Relaxed point defects in InGa4Sb5 (I-4)

Each is one defect in a periodic cell, named by the atoms that it adds and removes. Nearby atoms may have rearranged, and its site needn't be the most stable one. Unless it was free, the lattice is the bulk crystal's, which may come from another functional.

One Sb vacancy (Ga20In5Sb24, charge -3), loosely relaxed in r2SCAN:
49
Lattice="0 9.8218 0 -9.8218 0 0 -4.9109 4.9109 15.55" pbc="T T T"
Ga -3.878 1.876 0.044
Ga -7.864 3.903 0.033
Ga -1.96 5.932 0.022
Ga -6.35 8.311 0.252
In -9.197 9.283 0.402
Sb -4.058 7.068 1.435
Sb -1.822 0.903 1.577
Sb -5.979 2.652 1.555
Sb -9.771 5.048 1.609
Ga -8.758 7.497 2.778
Ga -7.024 10.027 2.752
Ga -10.766 2.979 3.045
In -4.958 4.887 3.029
Ga -2.991 8.865 3.13
Sb -8.692 1.98 4.409
Sb -7.04 6.068 4.561
Sb -10.83 7.792 4.552
Sb -4.959 9.86 4.629
Sb -2.873 3.881 4.703
Ga -7.899 3.967 6.057
In -9.85 9.904 6.144
Ga -11.755 5.902 6.168
Ga -5.869 7.87 6.151
Ga -3.943 11.762 6.197
Sb -5.962 2.916 7.651
Sb -9.819 4.917 7.74
Sb -3.887 6.939 7.679
Sb -7.793 8.804 7.8
Sb -11.863 10.884 7.873
Ga -8.853 6.871 9.312
Ga -2.983 8.845 9.309
Ga -6.836 10.793 9.303
Ga -10.8 3.017 9.358
In -4.896 4.903 9.358
Sb -10.865 7.808 10.823
Sb -8.776 11.867 10.813
Sb -4.917 9.774 10.909
Sb -12.687 3.876 11.042
Sb -6.963 5.961 10.984
Ga -7.865 3.935 12.461
Ga -11.763 5.941 12.507
In -9.839 9.863 12.507
Ga -13.754 11.683 12.504
Ga -5.857 7.835 12.55
Sb -9.821 4.893 14.012
Sb -5.898 12.736 13.963
Sb -13.732 6.787 14.111
Sb -7.789 8.792 14.136
Sb -11.851 10.931 14.223

One Sb vacancy (Ga20In5Sb24, charge +1), relaxed in r2SCAN:
49
Lattice="0 9.8218 0 -9.8218 0 0 -4.9109 4.9109 15.55" pbc="T T T"
In -8.987 9.462 0.507
Sb -5.876 2.876 1.374
Sb -3.963 7.007 1.419
Sb -1.791 0.919 1.511
Sb -9.877 4.884 1.467
Ga -1.063 2.952 3.048
Ga -3.008 8.923 3.003
In -4.927 4.94 3.066
Ga -6.811 1.221 3.162
Ga -9.071 6.616 3.26
Sb -8.878 2.067 4.557
Sb -10.965 7.838 4.585
Sb -4.955 9.81 4.6
Sb -2.91 3.888 4.713
Sb -6.965 5.963 4.718
Ga -3.987 1.954 6.189
Ga -7.907 3.939 6.208
Ga -11.781 5.869 6.217
Ga -5.925 7.908 6.213
In -9.839 9.831 6.236
Sb -5.968 2.866 7.689
Sb -3.907 6.971 7.668
Sb -9.842 4.91 7.772
Sb -11.9 10.875 7.845
Sb -7.805 8.787 7.87
In -4.915 4.916 9.319
Ga -8.86 6.839 9.349
Ga -3.004 8.866 9.316
Ga -6.847 10.779 9.346
Ga -10.806 2.978 9.356
Sb -10.891 7.794 10.784
Sb -8.761 11.884 10.829
Sb -4.927 9.787 10.922
Sb -12.705 3.886 10.977
Sb -6.952 5.951 10.975
Ga -11.818 5.933 12.437
In -9.818 9.828 12.422
Ga -4.013 11.775 12.435
Ga -5.864 7.834 12.507
Ga -7.793 13.756 12.49
Sb -9.816 4.968 13.932
Sb -11.933 10.841 14.042
Sb -13.743 6.781 14.05
Sb -7.785 8.803 14.07
Sb -5.81 12.857 14.062
Ga -6.867 10.875 15.448
Ga -10.814 12.818 15.382
Ga -8.705 6.785 15.538
Ga -12.804 8.796 15.477

One Sb vacancy (Ga20In5Sb24, charge -1), loosely relaxed in r2SCAN:
49
Lattice="0 9.8218 0 -9.8218 0 0 -4.9109 4.9109 15.55" pbc="T T T"
Ga -6.145 8.238 0.25
In -9.097 9.202 0.805
Sb -5.859 2.883 1.396
Sb -3.966 7.036 1.426
Sb -9.853 4.883 1.544
Sb -1.833 0.882 1.568
Ga -9.008 7.131 2.767
Ga -6.848 10.651 2.752
Ga -1.015 2.918 3.053
In -4.923 4.966 3.083
Ga -2.996 8.863 3.103
Sb -8.746 1.975 4.418
Sb -7.079 6.081 4.532
Sb -10.895 7.758 4.573
Sb -5.004 9.822 4.563
Sb -2.888 3.88 4.714
Ga -7.888 3.987 6.046
Ga -3.997 1.955 6.168
Ga -1.969 5.883 6.214
Ga -5.945 7.883 6.154
In -9.833 9.839 6.153
Sb -5.985 2.903 7.647
Sb -9.81 4.913 7.726
Sb -3.929 6.965 7.668
Sb -7.804 8.796 7.849
Sb -11.876 10.872 7.82
Ga -10.794 3.01 9.328
In -4.921 4.913 9.334
Ga -8.859 6.856 9.35
Ga -3 8.87 9.307
Ga -6.842 10.795 9.336
Sb -10.903 7.793 10.822
Sb -8.766 11.882 10.839
Sb -4.907 9.78 10.944
Sb -12.691 3.877 10.989
Sb -6.961 5.937 11.007
Ga -11.807 5.92 12.492
Ga -5.813 7.796 12.549
In -9.858 9.865 12.48
Ga -13.754 11.739 12.496
Ga -7.808 13.743 12.533
Sb -9.821 4.918 13.996
Sb -7.77 8.798 14.055
Sb -5.791 12.798 14.085
Sb -13.742 6.68 14.171
Sb -11.873 10.955 14.209
Ga -8.716 6.801 15.517
Ga -12.809 8.808 15.486
Ga -6.847 10.816 15.499

One Sb vacancy (Ga20In5Sb24, charge +2, atomic moments summing to 0.4 μB), relaxed in r2SCAN:
49
Lattice="0 9.8218 0 -9.8218 0 0 -4.9109 4.9109 15.55" pbc="T T T"
In -9.464 9.666 0.202
Sb -5.885 2.867 1.374
Sb -9.872 4.862 1.483
Sb -3.903 6.962 1.461
Sb -1.916 0.97 1.594
Ga -3.007 8.889 3.05
Ga -1.05 2.966 3.091
In -4.93 4.908 3.086
Ga -6.708 1.345 3.31
Ga -9.095 6.505 3.363
Sb -8.874 2.06 4.593
Sb -10.95 7.826 4.612
Sb -2.904 3.885 4.742
Sb -4.919 9.799 4.662
Sb -6.949 5.936 4.76
Ga -7.906 3.919 6.246
Ga -11.78 5.866 6.237
Ga -5.923 7.897 6.245
Ga -3.945 11.766 6.228
In -9.814 9.812 6.262
Sb -5.951 2.857 7.697
Sb -3.896 6.962 7.68
Sb -9.838 4.91 7.786
Sb -7.788 8.785 7.89
Sb -11.872 10.861 7.865
In -4.913 4.913 9.315
Ga -8.854 6.836 9.345
Ga -2.996 8.855 9.312
Ga -6.844 10.792 9.346
Ga -10.803 2.979 9.35
Sb -10.873 7.799 10.772
Sb -8.772 11.878 10.818
Sb -4.913 9.805 10.893
Sb -12.696 3.894 10.965
Sb -6.94 5.955 10.963
Ga -7.829 3.948 12.434
Ga -11.802 5.936 12.398
In -9.829 9.83 12.416
Ga -3.987 11.78 12.4
Ga -5.891 7.877 12.456
Sb -9.803 4.998 13.912
Sb -13.716 6.895 13.95
Sb -11.938 10.837 14.038
Sb -5.883 12.752 13.967
Sb -7.788 8.805 14.055
Ga -10.56 12.7 15.233
Ga -8.724 6.815 15.523
Ga -12.801 8.816 15.507
Ga -6.862 10.83 15.477

One Sb vacancy (Ga20In5Sb24, charge -2, atomic moments summing to 0.5 μB), loosely relaxed in r2SCAN:
49
Lattice="0 9.8218 0 -9.8218 0 0 -4.9109 4.9109 15.55" pbc="T T T"
Ga -3.796 1.861 0.044
In -8.287 9.084 1.243
Sb -5.874 2.921 1.426
Sb -3.984 7.055 1.372
Sb -1.722 0.845 1.497
Sb -9.877 4.88 1.524
Ga -6.989 1.032 2.907
Ga -9.001 7.034 2.855
Ga -1.067 2.919 3.02
Ga -3.029 8.928 3.019
In -4.949 5.021 3.053
Sb -8.84 2.103 4.531
Sb -10.957 7.773 4.534
Sb -5.043 9.866 4.527
Sb -7.088 6.056 4.593
Sb -2.934 3.901 4.691
Ga -4.025 1.955 6.145
Ga -7.922 4.025 6.141
Ga -5.958 7.922 6.132
In -9.879 9.837 6.136
Ga -1.996 5.903 6.192
Sb -3.955 6.982 7.649
Sb -5.994 2.898 7.665
Sb -9.859 4.931 7.754
Sb -7.84 8.801 7.827
Sb -11.915 10.877 7.817
Ga -10.816 2.995 9.337
In -4.919 4.923 9.328
Ga -8.872 6.852 9.348
Ga -3.029 8.877 9.307
Ga -6.868 10.786 9.327
Sb -10.919 7.775 10.791
Sb -8.775 11.877 10.831
Sb -4.949 9.776 10.94
Sb -12.704 3.88 10.994
Sb -6.953 5.945 10.993
In -9.815 9.798 12.424
Ga -11.827 5.929 12.503
Ga -4.007 11.761 12.481
Ga -7.764 13.729 12.515
Ga -5.791 7.785 12.578
Sb -9.783 4.933 13.948
Sb -11.895 10.82 14.049
Sb -7.771 8.779 14.077
Sb -5.768 12.896 14.126
Sb -13.767 6.614 14.21
Ga -12.829 8.772 15.474
Ga -6.841 10.862 15.46
Ga -10.987 12.924 15.48

One Sb vacancy (Ga20In5Sb24, charge -4, atomic moments summing to 0.5 μB), relaxed in r2SCAN:
49
Lattice="0 9.8218 0 -9.8218 0 0 -4.9109 4.9109 15.55" pbc="T T T"
Ga -3.925 1.889 0.044
Ga -7.887 3.9 0.01
Ga -1.929 5.92 0.031
Ga -6.408 8.228 0.401
In -9.218 9.417 0.466
Sb -4.005 7.035 1.421
Sb -6.003 2.696 1.546
Sb -1.892 0.935 1.578
Sb -9.759 5.022 1.611
Ga -8.616 7.475 2.674
Ga -7.127 10.073 2.68
In -4.95 4.898 3.033
Ga -10.773 2.969 3.056
Ga -2.983 8.847 3.122
Sb -8.695 2.005 4.442
Sb -10.771 7.775 4.485
Sb -7.032 6.044 4.597
Sb -4.995 9.854 4.577
Sb -2.873 3.883 4.71
Ga -7.893 3.969 6.087
Ga -11.738 5.93 6.144
Ga -5.865 7.878 6.143
In -9.84 9.876 6.122
Ga -3.948 11.731 6.17
Sb -5.952 2.9 7.653
Sb -9.821 4.925 7.744
Sb -3.874 6.953 7.672
Sb -7.787 8.801 7.806
Sb -11.857 10.866 7.854
Ga -10.795 3.004 9.344
In -4.891 4.907 9.342
Ga -8.849 6.867 9.322
Ga -2.975 8.846 9.321
Ga -6.833 10.796 9.307
Sb -10.859 7.794 10.835
Sb -8.773 11.872 10.818
Sb -4.916 9.793 10.909
Sb -12.682 3.874 11.026
Sb -6.961 5.945 10.987
Ga -11.743 5.913 12.526
Ga -5.857 7.845 12.53
In -9.849 9.865 12.513
Ga -13.763 11.71 12.518
Ga -7.876 13.759 12.502
Sb -5.884 12.768 13.998
Sb -9.85 4.839 14.075
Sb -13.741 6.8 14.068
Sb -7.787 8.79 14.127
Sb -11.858 10.924 14.214

One Ga vacancy (Ga19In5Sb25, charge -3), relaxed in r2SCAN:
49
Lattice="0 9.8218 0 -9.8218 0 0 -4.9109 4.9109 15.55" pbc="T T T"
Ga -3.99 1.973 0.092
Ga -1.874 5.864 0.083
Sb -6.162 2.96 1.264
Sb -9.622 4.817 1.382
Sb -3.918 6.955 1.44
Sb -1.996 1.041 1.616
Sb -7.771 8.804 1.633
Ga -6.763 1.059 3.002
Ga -0.961 3.086 3.032
In -4.949 4.808 3.001
Ga -8.893 6.784 3.009
Ga -2.974 8.847 3.064
Sb -8.779 2.056 4.509
Sb -10.845 7.781 4.557
Sb -4.914 9.826 4.647
Sb -2.884 3.883 4.729
Sb -6.956 5.942 4.692
Ga -7.89 3.934 6.172
Ga -11.766 5.893 6.196
Ga -5.897 7.878 6.196
In -9.809 9.847 6.179
Ga -3.931 11.757 6.213
Sb -5.957 2.866 7.689
Sb -3.888 6.954 7.697
Sb -9.828 4.901 7.766
Sb -7.784 8.791 7.861
Sb -11.859 10.842 7.862
Ga -8.865 6.844 9.344
Ga -10.8 2.971 9.357
In -4.906 4.897 9.356
Ga -2.975 8.838 9.362
Ga -6.831 10.793 9.359
Sb -10.853 7.777 10.849
Sb -8.8 11.838 10.835
Sb -4.91 9.811 10.936
Sb -12.694 3.85 11.007
Sb -6.962 5.944 10.984
Ga -11.851 5.902 12.502
Ga -5.817 7.82 12.529
Ga -13.66 11.698 12.548
Ga -7.889 13.75 12.471
In -9.914 9.865 12.565
Sb -5.925 12.678 13.932
Sb -9.833 4.937 14.01
Sb -13.567 7.195 14.052
Sb -7.773 8.79 14.104
Sb -11.989 10.617 14.312
In -14.655 5.003 15.45
Ga -10.86 12.741 15.456

One Ga vacancy (Ga19In5Sb25, charge -2, atomic moments summing to 0.6 μB), loosely relaxed in r2SCAN:
49
Lattice="0 9.8218 0 -9.8218 0 0 -4.9109 4.9109 15.55" pbc="T T T"
Ga -3.989 1.96 0.024
Ga -1.877 5.869 0.068
Sb -6.111 2.952 1.295
Sb -9.626 4.816 1.413
Sb -3.891 6.963 1.45
Sb -2.023 1.051 1.618
Sb -7.78 8.794 1.627
Ga -6.821 1.048 3.005
Ga -0.985 3.081 3.037
In -4.957 4.865 3.018
Ga -8.901 6.795 3.019
Ga -2.981 8.863 3.064
Sb -8.799 2.057 4.528
Sb -10.854 7.783 4.554
Sb -4.918 9.847 4.633
Sb -2.897 3.886 4.725
Sb -6.965 5.95 4.712
Ga -7.897 3.937 6.181
Ga -1.955 5.902 6.189
Ga -5.897 7.896 6.188
In -9.813 9.84 6.182
Ga -3.937 11.762 6.21
Sb -5.953 2.861 7.697
Sb -3.888 6.954 7.696
Sb -9.832 4.9 7.773
Sb -7.778 8.789 7.862
Sb -11.857 10.846 7.862
Ga -8.851 6.843 9.343
Ga -10.806 2.977 9.361
In -4.903 4.892 9.355
Ga -2.969 8.838 9.352
Ga -6.842 10.792 9.359
Sb -10.838 7.767 10.842
Sb -8.8 11.837 10.841
Sb -4.898 9.802 10.929
Sb -12.693 3.84 11.021
Sb -6.935 5.937 11
Ga -11.839 5.897 12.488
Ga -5.817 7.839 12.526
In -9.908 9.861 12.543
Ga -13.669 11.687 12.539
Ga -7.879 13.746 12.456
Sb -5.913 12.673 13.929
Sb -9.824 4.905 13.992
Sb -13.55 7.154 14.067
Sb -7.762 8.795 14.096
Sb -11.956 10.621 14.316
In -14.684 4.991 15.452
Ga -10.849 12.747 15.464

One In vacancy (Ga20In4Sb25, charge -3), loosely relaxed in r2SCAN:
49
Lattice="0 9.8218 0 -9.8218 0 0 -4.9109 4.9109 15.55" pbc="T T T"
Ga -3.853 1.887 0.074
Ga -5.98 7.924 0.071
Sb -1.774 0.911 1.428
Sb -3.877 6.976 1.437
Sb -8.044 8.933 1.424
Sb -5.938 2.858 1.451
Sb -9.82 4.917 1.537
Ga -1.017 2.908 3.008
Ga -8.792 6.925 2.998
Ga -2.93 8.934 3.004
Ga -6.877 10.719 3.012
In -4.901 4.918 3.063
Sb -8.785 2.052 4.527
Sb -10.845 7.781 4.521
Sb -4.905 9.821 4.609
Sb -2.864 3.862 4.719
Sb -6.957 5.958 4.709
Ga -7.886 3.933 6.183
Ga -11.748 5.898 6.173
Ga -5.879 7.896 6.192
In -9.816 9.825 6.175
Ga -3.941 11.744 6.2
Sb -5.944 2.861 7.697
Sb -3.879 6.951 7.684
Sb -9.825 4.911 7.769
Sb -7.788 8.781 7.86
Sb -11.86 10.844 7.861
Ga -10.797 2.978 9.359
In -4.902 4.907 9.362
Ga -8.849 6.832 9.371
Ga -2.981 8.844 9.356
Ga -6.838 10.776 9.358
Sb -10.879 7.757 10.849
Sb -8.776 11.867 10.833
Sb -4.916 9.796 10.946
Sb -12.684 3.865 11.016
Sb -6.955 5.928 11.013
Ga -5.806 7.825 12.549
In -9.823 9.818 12.476
Ga -4.019 11.78 12.529
Ga -7.805 13.703 12.537
Ga -11.842 5.909 12.552
Sb -9.818 4.901 14.01
Sb -13.845 6.665 14.145
Sb -7.766 8.79 14.097
Sb -11.887 10.832 14.099
Sb -5.801 12.946 14.109
Ga -12.851 8.748 15.474
Ga -6.792 10.881 15.459

One interstitial Sb atom (Ga20In5Sb26, charge +1), loosely relaxed in r2SCAN:
51
Lattice="0 9.8218 0 -9.8218 0 0 -4.9109 4.9109 15.55" pbc="T T T"
In -0.069 0.142 0.083
Sb -9.544 5.379 1.317
Sb -5.983 2.906 1.37
Sb -3.981 6.812 1.415
Sb -2.492 0.682 1.522
Sb -7.74 8.931 1.634
Sb -9.381 2.755 2.195
Ga -6.627 0.992 3.125
Ga -1.894 2.601 3.128
In -5.002 4.846 3.091
Ga -3.093 8.55 3.136
Ga -8.706 7.036 3.173
Sb -10.815 7.806 4.54
Sb -4.811 9.778 4.708
Sb -8.446 2.088 4.751
Sb -6.907 6.011 4.784
Sb -3.074 3.954 4.928
Ga -11.69 5.971 6.232
In -9.866 9.895 6.18
Ga -7.815 4.089 6.336
Ga -5.897 7.948 6.272
Ga -3.972 11.719 6.32
Sb -5.933 2.896 7.749
Sb -3.848 7.027 7.675
Sb -9.823 4.957 7.812
Sb -7.82 8.848 7.844
Sb -11.843 10.906 7.895
In -4.882 4.984 9.291
Ga -8.857 6.908 9.336
Ga -2.949 8.887 9.342
Ga -6.845 10.82 9.321
Ga -10.792 3.026 9.368
Sb -10.845 7.83 10.821
Sb -8.742 11.929 10.767
Sb -12.716 3.948 10.937
Sb -6.935 5.995 10.922
Sb -4.907 9.866 10.859
Ga -7.842 3.987 12.393
Ga -11.796 5.929 12.409
Ga -5.862 7.919 12.387
In -9.692 9.865 12.375
Ga -3.96 11.827 12.387
Sb -9.845 4.928 13.881
Sb -13.707 7.028 13.894
Sb -11.737 11.02 13.868
Sb -5.919 12.778 13.913
Sb -7.715 8.794 14.071
Ga -12.661 9.062 15.294
Ga -8.972 6.874 15.394
Ga -6.865 10.854 15.493
Ga -10.808 12.878 15.514

One interstitial Sb atom (Ga20In5Sb26, charge +3), relaxed in r2SCAN:
51
Lattice="0 9.8218 0 -9.8218 0 0 -4.9109 4.9109 15.55" pbc="T T T"
Sb -3.788 7.133 1.315
Sb -5.961 2.852 1.434
Sb -9.864 4.92 1.522
Sb -2.011 1.013 1.625
Sb -7.849 8.654 1.561
In -4.76 5.128 2.9
Ga -1.016 2.998 3.025
Ga -6.954 10.639 2.972
Ga -8.908 6.784 3.101
Ga -2.902 8.87 3.11
Sb -8.891 2.044 4.597
Sb -5.92 2.971 4.634
Sb -10.85 7.749 4.615
Sb -6.97 5.931 4.747
Sb -4.904 9.755 4.676
Sb -2.847 3.833 4.795
Ga -1.979 5.899 6.257
Ga -5.898 7.859 6.3
In -9.782 9.753 6.273
Ga -8.06 3.985 6.385
Ga -3.79 11.621 6.386
Sb -3.892 6.952 7.721
Sb -5.944 2.845 7.777
Sb -9.951 4.94 7.905
Sb -7.774 8.744 7.912
Sb -11.755 10.763 7.989
In -4.899 4.942 9.38
Ga -8.861 6.845 9.399
Ga -3.001 8.787 9.391
Ga -6.867 10.738 9.387
Ga -10.805 12.768 9.432
Sb -10.869 7.77 10.831
Sb -8.784 11.855 10.84
Sb -4.91 9.802 10.913
Sb -12.705 3.863 11.005
Sb -6.961 5.924 10.995
Ga -11.765 5.89 12.435
Ga -13.747 11.727 12.443
Ga -7.892 13.75 12.445
Ga -5.898 7.875 12.456
In -9.824 9.8 12.45
Sb -13.697 6.949 13.905
Sb -5.931 12.688 13.86
Sb -9.842 4.919 13.971
Sb -7.791 8.771 14.087
Sb -11.864 10.83 14.074
In -4.926 4.902 15.488
Ga -8.809 6.808 15.545
Ga -12.852 8.861 15.528
Ga -6.813 10.797 15.457
Ga -10.827 12.807 15.478

One interstitial Sb atom (Ga20In5Sb26, charge -1), loosely relaxed in r2SCAN:
51
Lattice="0 9.8218 0 -9.8218 0 0 -4.9109 4.9109 15.55" pbc="T T T"
Ga -3.965 1.885 0.048
Ga -7.868 3.921 0.039
Ga -1.974 5.877 0.006
Ga -5.866 7.876 0.004
Sb -1.944 1.033 1.543
Sb -9.857 4.912 1.537
Sb -3.898 6.912 1.503
Sb -7.858 8.688 1.548
Sb -6.012 2.758 1.552
Ga -1.226 3.121 3.086
In -5.001 4.871 3.138
Ga -8.85 6.793 3.123
Ga -2.788 8.763 3.054
Ga -7.303 10.731 3.059
Sb -4.085 10.749 4.023
Sb -9.12 2.161 4.535
Sb -10.722 7.857 4.614
Sb -2.888 4.171 4.841
Sb -7.027 5.856 4.776
Sb -6.346 10.04 5.39
Ga -7.937 3.845 6.22
Ga -3.593 2.081 6.306
Ga -11.659 6.073 6.282
In -9.748 9.875 6.3
Ga -6.024 7.682 6.367
Sb -5.907 2.733 7.589
Sb -3.875 6.965 7.737
Sb -9.824 4.889 7.831
Sb -11.765 10.836 8.015
Sb -7.879 8.649 8.061
In -4.992 4.841 9.276
Ga -6.867 10.768 9.334
Ga -10.809 3.01 9.44
Ga -3.036 8.846 9.388
Ga -8.956 6.756 9.496
Sb -8.778 11.884 10.832
Sb -10.935 7.768 10.874
Sb -4.951 9.84 10.936
Sb -12.757 3.9 11.001
Sb -6.957 5.926 11.013
In -9.836 9.829 12.447
Ga -11.811 5.879 12.476
Ga -5.944 7.9 12.467
Ga -3.942 11.76 12.48
Ga -7.894 13.752 12.472
Sb -13.719 7.008 13.896
Sb -5.977 12.668 13.923
Sb -9.849 4.906 13.997
Sb -7.836 8.767 14.12
Sb -11.872 10.845 14.102
In -4.878 4.917 15.431

One interstitial Sb atom (Ga20In5Sb26, charge -3), loosely relaxed in r2SCAN:
51
Lattice="0 9.8218 0 -9.8218 0 0 -4.9109 4.9109 15.55" pbc="T T T"
Ga -4.025 1.91 0.014
Ga -2.014 5.925 0.012
Ga -5.925 7.885 0.013
Sb -6.033 2.807 1.475
Sb -9.869 4.881 1.512
Sb -3.972 6.889 1.501
Sb -2.119 0.978 1.641
Sb -7.856 8.765 1.605
Ga -0.998 2.908 3.053
In -4.948 4.814 3.119
Ga -8.871 6.776 3.067
Ga -3.018 8.767 3.092
Ga -6.879 10.723 3.108
Sb -8.853 1.93 4.549
Sb -10.91 7.654 4.509
Sb -2.89 3.716 4.708
Sb -7.003 5.842 4.712
Sb -4.959 9.708 4.658
Ga -1.949 5.71 6.119
Ga -7.882 3.801 6.176
Ga -5.896 7.722 6.221
In -9.891 9.669 6.169
Ga -3.97 11.619 6.233
Sb -3.772 6.909 7.589
Sb -5.946 2.785 7.69
Sb -9.766 4.893 7.682
Sb -7.812 8.753 7.787
Sb -11.818 10.847 7.823
Ga -10.84 3.065 9.232
In -4.951 4.939 9.246
Ga -8.748 6.766 9.28
Ga -6.764 10.715 9.404
Sb -4.93 8.618 9.734
Ga -12.398 9.618 10.086
Sb -8.92 11.793 10.718
Sb -10.693 7.741 10.789
Sb -12.698 3.917 10.889
Sb -6.994 5.816 11.03
Ga -12.93 11.267 11.798
Sb -5.654 10.759 11.962
Ga -5.805 7.971 12.275
Ga -11.739 5.889 12.376
Ga -8.022 13.632 12.444
In -9.631 9.705 12.516
Sb -13.678 6.997 13.813
Sb -9.899 4.891 13.992
Sb -6.033 12.761 14.002
Sb -11.714 10.808 14.082
Sb -7.662 8.661 14.181
In -4.956 5.023 15.516
Ga -12.815 8.859 15.491

One interstitial Sb atom (Ga20In5Sb26, charge +2, atomic moments summing to 0.5 μB), loosely relaxed in r2SCAN:
51
Lattice="0 9.8218 0 -9.8218 0 0 -4.9109 4.9109 15.55" pbc="T T T"
Ga -3.903 1.88 0.021
Sb -3.792 7.14 1.309
Sb -5.977 2.841 1.457
Sb -9.866 4.878 1.531
Sb -7.854 8.618 1.545
Sb -2.017 1.001 1.65
In -4.638 5.136 2.955
Ga -6.993 10.582 3.007
Ga -0.982 2.964 3.069
Ga -8.894 6.747 3.096
Ga -2.92 8.854 3.141
Sb -6.03 3.057 4.471
Sb -8.912 1.965 4.611
Sb -10.827 7.747 4.611
Sb -4.912 9.777 4.672
Sb -2.753 3.904 4.788
Sb -6.975 5.916 4.757
Ga -11.716 5.913 6.282
Ga -5.872 7.865 6.29
In -9.837 9.737 6.318
Ga -3.849 11.735 6.284
Ga -8.107 3.938 6.36
Sb -5.962 2.858 7.735
Sb -3.863 6.945 7.717
Sb -7.768 8.749 7.91
Sb -11.837 10.815 7.945
Sb -9.913 4.953 7.956
In -4.908 4.927 9.355
Ga -8.83 6.863 9.434
Ga -3.008 8.82 9.37
Ga -6.848 10.762 9.367
Ga -10.816 12.758 9.427
Sb -10.875 7.788 10.82
Sb -8.785 11.848 10.83
Sb -4.92 9.799 10.923
Sb -12.713 3.861 11
Sb -6.933 5.93 11.018
Ga -11.767 5.894 12.42
In -9.814 9.799 12.447
Ga -3.93 11.73 12.445
Ga -7.894 13.746 12.442
Ga -5.891 7.878 12.489
Sb -13.685 6.945 13.923
Sb -5.94 12.674 13.868
Sb -9.844 4.924 13.968
Sb -7.804 8.763 14.108
Sb -11.858 10.821 14.062
In -4.938 4.894 15.5
Ga -12.84 8.866 15.537
Ga -6.812 10.783 15.479
Ga -10.829 12.799 15.46

One interstitial Sb atom (Ga20In5Sb26, charge -2, atomic moments summing to 0.5 μB), loosely relaxed in r2SCAN:
51
Lattice="0 9.8218 0 -9.8218 0 0 -4.9109 4.9109 15.55" pbc="T T T"
Ga -4.008 1.896 0.03
Ga -1.976 5.946 0.008
Ga -5.916 7.886 0.016
Sb -6.017 2.82 1.474
Sb -9.858 4.88 1.517
Sb -3.945 6.904 1.489
Sb -2.098 0.987 1.646
Sb -7.84 8.767 1.613
Ga -0.989 2.919 3.063
In -4.926 4.829 3.109
Ga -8.863 6.782 3.065
Ga -3.005 8.776 3.092
Ga -6.862 10.731 3.103
Sb -8.833 1.945 4.545
Sb -10.898 7.662 4.512
Sb -2.886 3.726 4.715
Sb -6.99 5.849 4.7
Sb -4.946 9.713 4.652
Ga -1.944 5.724 6.122
Ga -7.872 3.817 6.163
Ga -5.868 7.716 6.2
In -9.891 9.698 6.159
Ga -3.961 11.622 6.226
Sb -3.759 6.925 7.602
Sb -5.945 2.787 7.678
Sb -9.757 4.899 7.674
Sb -7.807 8.73 7.759
Sb -11.826 10.838 7.832
Ga -10.826 3.062 9.212
In -4.916 4.915 9.225
Ga -8.76 6.776 9.282
Ga -6.893 10.732 9.34
Sb -5.002 8.608 9.771
Ga -12.437 9.605 10.093
Sb -10.718 7.734 10.782
Sb -8.926 11.822 10.761
Sb -12.678 3.903 10.89
Sb -6.98 5.798 10.997
Ga -12.969 11.263 11.803
Sb -5.708 10.676 11.92
Ga -11.735 5.882 12.382
Ga -5.896 7.872 12.37
In -9.678 9.706 12.507
Ga -7.981 13.645 12.49
Sb -13.673 6.984 13.83
Sb -9.885 4.896 13.997
Sb -5.958 12.756 13.97
Sb -11.747 10.821 14.085
Sb -7.707 8.697 14.193
In -4.944 5.011 15.533
Ga -12.812 8.856 15.498

One interstitial In atom (Ga20In6Sb25, charge +3), relaxed in r2SCAN:
51
Lattice="0 9.8218 0 -9.8218 0 0 -4.9109 4.9109 15.55" pbc="T T T"
Ga -3.936 1.913 0.007
Sb -3.816 7.127 1.321
Sb -5.935 2.865 1.476
Sb -9.836 4.918 1.523
Sb -2.02 1.035 1.637
Sb -7.85 8.682 1.575
Ga -0.967 2.994 3.043
In -4.725 5.098 2.951
Ga -6.875 10.633 3.004
Ga -8.872 6.785 3.1
Ga -2.905 8.851 3.104
Sb -8.814 2.03 4.594
Sb -10.824 7.748 4.6
Sb -4.909 9.704 4.648
In -5.909 2.999 4.655
Sb -2.791 3.883 4.769
Sb -6.946 5.923 4.766
In -9.83 9.796 6.24
Ga -11.797 5.933 6.267
Ga -5.926 7.859 6.287
Ga -3.877 11.672 6.256
Ga -8.054 3.99 6.372
Sb -3.924 6.936 7.733
Sb -6.013 2.855 7.797
Sb -9.937 4.956 7.891
Sb -7.821 8.762 7.896
Sb -11.839 10.794 7.949
In -4.893 4.895 9.387
Ga -8.83 6.84 9.393
Ga -3.013 8.791 9.371
Ga -6.855 10.708 9.383
Ga -10.83 12.785 9.386
Sb -10.832 7.773 10.83
Sb -8.791 11.841 10.805
Sb -4.913 9.768 10.938
Sb -12.682 3.857 11.026
Sb -6.943 5.905 11.014
Ga -11.771 5.904 12.433
In -9.811 9.813 12.444
Ga -3.934 11.719 12.444
Ga -7.925 13.734 12.433
Ga -5.905 7.847 12.485
Sb -13.68 6.941 13.941
Sb -5.948 12.672 13.852
Sb -9.832 4.921 13.986
Sb -7.792 8.76 14.1
Sb -11.849 10.821 14.08
Ga -12.824 8.857 15.543
Ga -6.842 10.796 15.477
Ga -10.854 12.818 15.472
In -4.955 14.705 15.498
